Relaxed structures from a DFT study of iPr-amd adsorbed on Co(0001)

They can include metastable forms and reference structures, such as a clean host or a free molecule. Learned potentials proposed many of the starting structures, and made any amorphous part.

A slab (C8Co100H17N2, net moment 164.5 μB), relaxed in rev-vdW-DF2 with the first 50 atoms held:
127
Lattice="12.3913 0 0 -6.1956 10.7311 0 0 0 25" pbc="T T F"
Co 0 1.431 6
Co 2.478 1.431 6
Co 4.956 1.431 6
Co 7.435 1.431 6
Co 9.913 1.431 6
Co -1.239 3.577 6
Co 1.239 3.577 6
Co 3.717 3.577 6
Co 6.196 3.577 6
Co 8.674 3.577 6
Co -2.478 5.723 6
Co 0 5.723 6
Co 2.478 5.723 6
Co 4.957 5.723 6
Co 7.435 5.723 6
Co -3.717 7.87 6
Co -1.239 7.87 6
Co 1.239 7.87 6
Co 3.717 7.87 6
Co 6.196 7.87 6
Co -4.957 10.016 6
Co -2.478 10.016 6
Co 0 10.016 6
Co 2.478 10.016 6
Co 4.957 10.016 6
Co 1.239 0.715 8.001
Co 3.717 0.715 8.001
Co 6.196 0.715 8.001
Co 8.674 0.715 8.001
Co 11.152 0.715 8.001
Co 0 2.862 8.001
Co 2.478 2.862 8.001
Co 4.957 2.862 8.001
Co 7.435 2.862 8.001
Co 9.913 2.862 8.001
Co -1.239 5.008 8.001
Co 1.239 5.008 8.001
Co 3.717 5.008 8.001
Co 6.196 5.008 8.001
Co 8.674 5.008 8.001
Co -2.478 7.154 8.001
Co 0 7.154 8.001
Co 2.478 7.154 8.001
Co 4.957 7.154 8.001
Co 7.435 7.154 8.001
Co -3.717 9.3 8.001
Co -1.239 9.3 8.001
Co 1.239 9.3 8.001
Co 3.717 9.3 8.001
Co 6.196 9.3 8.001
Co -0.009 1.428 10.033
Co 2.476 1.424 10.038
Co 4.957 1.43 10.044
Co 7.434 1.434 10.043
Co 9.907 1.432 10.041
Co 1.238 3.572 10.029
Co 3.723 3.575 10.034
Co 6.199 3.578 10.04
Co 8.677 3.587 10.045
Co 2.481 5.728 10.028
Co 4.962 5.728 10.031
Co 7.452 5.719 10.049
Co -3.718 7.87 10.02
Co 3.703 7.876 10.039
Co 6.18 7.875 10.031
Co -4.967 10.016 10.033
Co -2.478 10.015 10.033
Co -0.002 10.017 10.042
Co 2.469 10.013 10.046
Co 4.945 10.018 10.045
Co -1.242 3.594 10.056
Co -2.462 5.713 10.095
Co -0.006 5.734 10.098
Co -1.232 7.855 10.063
Co 1.209 7.86 10.066
Co 7.369 7.195 11.939
Co 1.237 0.712 11.983
Co 3.724 0.714 11.987
Co 6.199 0.721 11.99
Co 8.663 0.715 11.988
Co 11.144 0.718 11.986
Co 0.02 2.823 11.964
Co 2.5 2.838 11.96
Co 9.911 2.845 11.968
Co 4.967 2.86 11.984
Co 7.445 2.876 11.981
Co 1.312 4.974 11.959
Co 3.748 5.005 11.959
Co 6.196 5.005 11.97
Co -2.552 7.218 11.995
Co 2.467 7.16 11.968
Co 4.929 7.157 11.976
Co -3.728 9.338 11.955
Co -1.246 9.31 11.973
Co 1.219 9.294 11.986
Co 3.701 9.306 11.988
Co 6.174 9.321 11.979
Co 8.671 5.041 12.07
Co -0.063 7.136 12.149
Co -1.134 4.915 12.17
N -3.051 6.143 13.565
N -0.64 6.063 13.811
H 2.047 5.053 14.01
C -1.884 5.448 13.981
H 7.738 7.379 14.018
H 1.669 7.561 14.418
C 8.439 6.739 14.61
H 0.915 3.846 14.703
H 7.114 5.012 14.694
H 9.438 3.771 14.787
C 1.353 4.843 14.857
H -2.616 8.421 14.932
H -1.197 3.664 15.012
C -2.051 4.352 15.017
C 0.311 5.942 14.972
C 0.965 7.299 15.228
H 0.214 8.099 15.289
C 7.555 5.755 15.378
C -3.171 7.677 15.525
H 1.984 4.813 15.759
H 6.73 6.316 15.843
H -0.315 5.723 15.852
H -2.16 4.759 16.038
H 8.093 5.228 16.178
H -2.454 7.123 16.151
H 1.53 7.265 16.172
H -3.863 8.208 16.196

A slab (C8Co100H17N2, net moment 165.2 μB), relaxed in rev-vdW-DF2 with the first 50 atoms held:
127
Lattice="12.3913 0 0 -6.1956 10.7311 0 0 0 25" pbc="T T F"
Co 0 1.431 6
Co 2.478 1.431 6
Co 4.956 1.431 6
Co 7.435 1.431 6
Co 9.913 1.431 6
Co -1.239 3.577 6
Co 1.239 3.577 6
Co 3.717 3.577 6
Co 6.196 3.577 6
Co 8.674 3.577 6
Co -2.478 5.723 6
Co 0 5.723 6
Co 2.478 5.723 6
Co 4.957 5.723 6
Co 7.435 5.723 6
Co -3.717 7.87 6
Co -1.239 7.87 6
Co 1.239 7.87 6
Co 3.717 7.87 6
Co 6.196 7.87 6
Co -4.957 10.016 6
Co -2.478 10.016 6
Co 0 10.016 6
Co 2.478 10.016 6
Co 4.957 10.016 6
Co 1.239 0.715 8.001
Co 3.717 0.715 8.001
Co 6.196 0.715 8.001
Co 8.674 0.715 8.001
Co 11.152 0.715 8.001
Co 0 2.862 8.001
Co 2.478 2.862 8.001
Co 4.957 2.862 8.001
Co 7.435 2.862 8.001
Co 9.913 2.862 8.001
Co -1.239 5.008 8.001
Co 1.239 5.008 8.001
Co 3.717 5.008 8.001
Co 6.196 5.008 8.001
Co 8.674 5.008 8.001
Co -2.478 7.154 8.001
Co 0 7.154 8.001
Co 2.478 7.154 8.001
Co 4.957 7.154 8.001
Co 7.435 7.154 8.001
Co -3.717 9.3 8.001
Co -1.239 9.3 8.001
Co 1.239 9.3 8.001
Co 3.717 9.3 8.001
Co 6.196 9.3 8.001
Co 0.001 1.43 10.046
Co 9.908 1.43 10.047
Co -1.241 3.572 10.049
Co 1.24 3.572 10.043
Co 3.727 3.571 10.046
Co 6.183 3.568 10.044
Co 8.669 3.571 10.043
Co -2.478 5.715 10.043
Co -0.003 5.715 10.042
Co 2.471 5.726 10.035
Co 4.957 5.731 10.026
Co 7.442 5.725 10.032
Co -3.715 7.869 10.034
Co -1.241 7.861 10.022
Co 1.234 7.871 10.032
Co 3.714 7.874 10.041
Co 6.197 7.874 10.041
Co -4.959 10.018 10.043
Co 2.479 10.02 10.042
Co 4.955 10.018 10.045
Co 2.492 1.423 10.063
Co 4.956 1.444 10.115
Co 7.417 1.425 10.066
Co -2.482 10.036 10.05
Co -0.001 10.041 10.055
Co 6.217 5.042 11.941
Co 3.705 5.051 11.947
Co -1.241 9.236 11.922
Co 1.242 0.71 11.99
Co 8.66 0.715 11.99
Co 11.149 0.717 11.991
Co -0.002 2.855 11.99
Co 2.464 2.862 11.972
Co 7.436 2.869 11.978
Co 9.907 2.856 11.991
Co -1.241 4.998 11.991
Co 1.233 5.006 11.982
Co 8.676 5.005 11.985
Co -2.489 7.131 11.971
Co 0.006 7.132 11.97
Co 2.47 7.166 11.98
Co 4.957 7.174 11.975
Co 7.436 7.16 11.983
Co -3.74 9.287 11.968
Co 1.255 9.295 11.963
Co 3.719 9.306 11.987
Co 6.191 9.306 11.99
Co 3.733 0.673 12.103
Co 6.164 0.708 12.121
Co 4.944 2.924 12.071
H -1.092 9.24 13.739
N 4.955 0.593 13.872
H 4.38 4.906 13.873
N 4.745 2.892 14.013
C 4.778 1.726 14.633
C -1.148 10.002 14.568
H 1.021 10 14.618
C 4.502 4.178 14.715
H 6.614 4.675 14.789
H -3.305 9.876 14.827
H 2.374 3.78 14.947
C -2.389 9.548 15.344
C 0.181 9.759 15.29
H -2.402 8.447 15.371
C 3.188 4.282 15.495
C 5.735 4.702 15.454
H 2.917 5.345 15.58
H 0.255 8.694 15.559
H 5.565 5.749 15.748
C 4.563 1.637 16.122
H 0.306 10.348 16.209
H 3.492 1.488 16.331
H 5.977 4.13 16.362
H -2.419 9.905 16.381
H 3.239 3.869 16.511
H 5.109 0.807 16.57
H 4.879 2.554 16.62

A slab (C8Co100H17N2, net moment 164.1 μB), relaxed in rev-vdW-DF2 with the first 50 atoms held:
127
Lattice="12.3913 0 0 -6.1956 10.7311 0 0 0 25" pbc="T T F"
Co 0 1.431 6
Co 2.478 1.431 6
Co 4.956 1.431 6
Co 7.435 1.431 6
Co 9.913 1.431 6
Co -1.239 3.577 6
Co 1.239 3.577 6
Co 3.717 3.577 6
Co 6.196 3.577 6
Co 8.674 3.577 6
Co -2.478 5.723 6
Co 0 5.723 6
Co 2.478 5.723 6
Co 4.957 5.723 6
Co 7.435 5.723 6
Co -3.717 7.87 6
Co -1.239 7.87 6
Co 1.239 7.87 6
Co 3.717 7.87 6
Co 6.196 7.87 6
Co -4.957 10.016 6
Co -2.478 10.016 6
Co 0 10.016 6
Co 2.478 10.016 6
Co 4.957 10.016 6
Co 1.239 0.715 8.001
Co 3.717 0.715 8.001
Co 6.196 0.715 8.001
Co 8.674 0.715 8.001
Co 11.152 0.715 8.001
Co 0 2.862 8.001
Co 2.478 2.862 8.001
Co 4.957 2.862 8.001
Co 7.435 2.862 8.001
Co 9.913 2.862 8.001
Co -1.239 5.008 8.001
Co 1.239 5.008 8.001
Co 3.717 5.008 8.001
Co 6.196 5.008 8.001
Co 8.674 5.008 8.001
Co -2.478 7.154 8.001
Co 0 7.154 8.001
Co 2.478 7.154 8.001
Co 4.957 7.154 8.001
Co 7.435 7.154 8.001
Co -3.717 9.3 8.001
Co -1.239 9.3 8.001
Co 1.239 9.3 8.001
Co 3.717 9.3 8.001
Co 6.196 9.3 8.001
Co 0.015 1.42 10.045
Co 2.468 1.423 10.036
Co 4.964 1.428 10.01
Co 7.442 1.431 10.041
Co 9.915 1.43 10.043
Co -1.239 3.57 10.04
Co 1.232 3.583 10.034
Co 3.718 3.577 10.033
Co 6.202 3.578 10.038
Co 8.677 3.574 10.044
Co -2.48 5.724 10.035
Co -0.003 5.726 10.036
Co 2.477 5.723 10.045
Co 4.957 5.72 10.041
Co 7.437 5.723 10.035
Co 1.237 7.871 10.039
Co 3.713 7.868 10.037
Co 6.196 7.868 10.036
Co -0.018 10.017 10.039
Co 2.471 10.018 10.038
Co 4.954 10.017 10.033
Co -3.719 7.888 10.067
Co -1.245 7.887 10.055
Co -4.943 10.014 10.104
Co -2.494 10.011 10.104
Co 6.21 0.732 11.961
Co 8.674 0.712 11.986
Co 11.148 0.717 11.965
Co 3.731 0.787 11.991
Co 0.009 2.851 11.977
Co 2.474 2.893 11.958
Co 4.96 2.873 11.96
Co 7.434 2.862 11.986
Co 9.915 2.858 11.987
Co -1.231 4.986 11.97
Co 1.234 5.013 11.985
Co 3.714 5.009 11.986
Co 6.19 5.004 11.985
Co 8.666 4.995 11.973
Co -2.479 7.114 11.966
Co 4.94 7.143 11.971
Co 7.411 7.131 11.971
Co 0.007 7.151 11.965
Co 2.474 7.156 11.984
Co 1.223 9.304 11.974
Co 3.693 9.297 11.968
Co 6.156 9.277 11.976
Co 1.276 0.731 12.086
Co -1.236 9.324 12.071
Co -3.757 9.218 12.272
N -2.246 9.488 13.686
N -4.28 10.646 13.697
C 3.363 0.088 13.8
H -1.922 6.756 14.129
H 5.578 9.586 14.127
H -0.319 1.365 14.621
H 0.126 8.253 14.589
H 6.807 8.428 14.737
H 4.994 1.133 14.76
H 3.46 2.026 14.754
H -3.525 7.262 14.758
C 3.906 1.028 14.863
C -2.441 7.326 14.933
C 6.33 9.4 14.928
C -1.953 8.764 14.964
C -5.049 10.533 14.975
C 0.474 1.125 15.35
C -0.465 8.831 15.32
H -0.09 9.864 15.31
H 1.189 1.959 15.353
H -2.515 9.289 15.755
H -4.314 10.289 15.762
H 3.692 0.668 15.888
H -2.202 6.811 15.877
H 5.764 9.34 15.871
H 0.017 1.047 16.349
H -0.297 8.403 16.321

A slab (C8Co100H17N2, net moment 165.1 μB), relaxed in rev-vdW-DF2 with the first 50 atoms held:
127
Lattice="12.3913 0 0 -6.1956 10.7311 0 0 0 25" pbc="T T F"
Co 0 1.431 6
Co 2.478 1.431 6
Co 4.956 1.431 6
Co 7.435 1.431 6
Co 9.913 1.431 6
Co -1.239 3.577 6
Co 1.239 3.577 6
Co 3.717 3.577 6
Co 6.196 3.577 6
Co 8.674 3.577 6
Co -2.478 5.723 6
Co 0 5.723 6
Co 2.478 5.723 6
Co 4.957 5.723 6
Co 7.435 5.723 6
Co -3.717 7.87 6
Co -1.239 7.87 6
Co 1.239 7.87 6
Co 3.717 7.87 6
Co 6.196 7.87 6
Co -4.957 10.016 6
Co -2.478 10.016 6
Co 0 10.016 6
Co 2.478 10.016 6
Co 4.957 10.016 6
Co 1.239 0.715 8.001
Co 3.717 0.715 8.001
Co 6.196 0.715 8.001
Co 8.674 0.715 8.001
Co 11.152 0.715 8.001
Co 0 2.862 8.001
Co 2.478 2.862 8.001
Co 4.957 2.862 8.001
Co 7.435 2.862 8.001
Co 9.913 2.862 8.001
Co -1.239 5.008 8.001
Co 1.239 5.008 8.001
Co 3.717 5.008 8.001
Co 6.196 5.008 8.001
Co 8.674 5.008 8.001
Co -2.478 7.154 8.001
Co 0 7.154 8.001
Co 2.478 7.154 8.001
Co 4.957 7.154 8.001
Co 7.435 7.154 8.001
Co -3.717 9.3 8.001
Co -1.239 9.3 8.001
Co 1.239 9.3 8.001
Co 3.717 9.3 8.001
Co 6.196 9.3 8.001
Co 2.475 1.43 10.046
Co 4.959 1.429 10.046
Co 1.234 3.571 10.04
Co 3.715 3.571 10.047
Co 6.197 3.569 10.039
Co -2.48 5.726 10.035
Co 0.003 5.723 10.03
Co 2.478 5.715 10.04
Co 4.952 5.714 10.037
Co 7.43 5.721 10.029
Co -3.72 7.875 10.035
Co -1.237 7.875 10.037
Co 1.243 7.871 10.028
Co 3.715 7.861 10.018
Co 6.189 7.871 10.026
Co -4.956 10.02 10.041
Co -2.479 10.019 10.044
Co -0.002 10.021 10.041
Co 2.477 10.044 10.05
Co 4.955 10.04 10.047
Co -0.016 1.424 10.064
Co 7.451 1.425 10.067
Co 9.913 1.455 10.136
Co -1.258 3.568 10.062
Co 8.688 3.571 10.066
Co 3.713 9.235 11.912
Co 1.234 0.712 11.989
Co 3.717 0.717 11.992
Co 6.204 0.711 11.992
Co 0.004 2.858 11.972
Co 2.473 2.856 11.989
Co 4.955 2.855 11.989
Co 7.42 2.857 11.977
Co -1.219 5.043 11.958
Co 1.244 5.004 11.974
Co 3.713 4.998 11.989
Co 6.182 5.004 11.968
Co 8.653 5.051 11.965
Co 2.466 7.13 11.966
Co 4.962 7.128 11.96
Co -2.476 7.183 11.965
Co 0.007 7.167 11.972
Co 7.423 7.171 11.961
Co -3.714 9.307 11.985
Co -1.241 9.309 11.987
Co 1.218 9.294 11.961
Co 6.213 9.29 11.959
Co 8.703 0.695 12.122
Co 11.136 0.679 12.105
Co 9.899 2.943 12.157
H 3.425 9.189 13.695
N 9.981 0.516 13.854
H 8.798 5.499 13.92
N 9.906 2.825 14.136
H -1.059 5.305 14.111
C 3.709 9.906 14.519
H 5.894 9.755 14.597
C 10.092 1.623 14.658
H 7.745 4.296 14.759
C 8.677 4.871 14.837
H 5.028 8.233 14.893
H 1.594 10.13 14.952
C 9.884 3.974 15.072
C -1.199 4.758 15.068
C 5.01 9.317 15.091
H -0.324 4.105 15.2
C 2.501 9.751 15.447
H 8.58 5.601 15.657
H 2.349 8.682 15.661
H -1.202 5.521 15.862
C 10.482 1.483 16.115
H 9.742 3.58 16.088
H 5.113 9.445 16.178
H 10.869 0.492 16.336
H -1.123 2.207 16.364
H 2.626 10.27 16.407
H 9.628 1.669 16.784
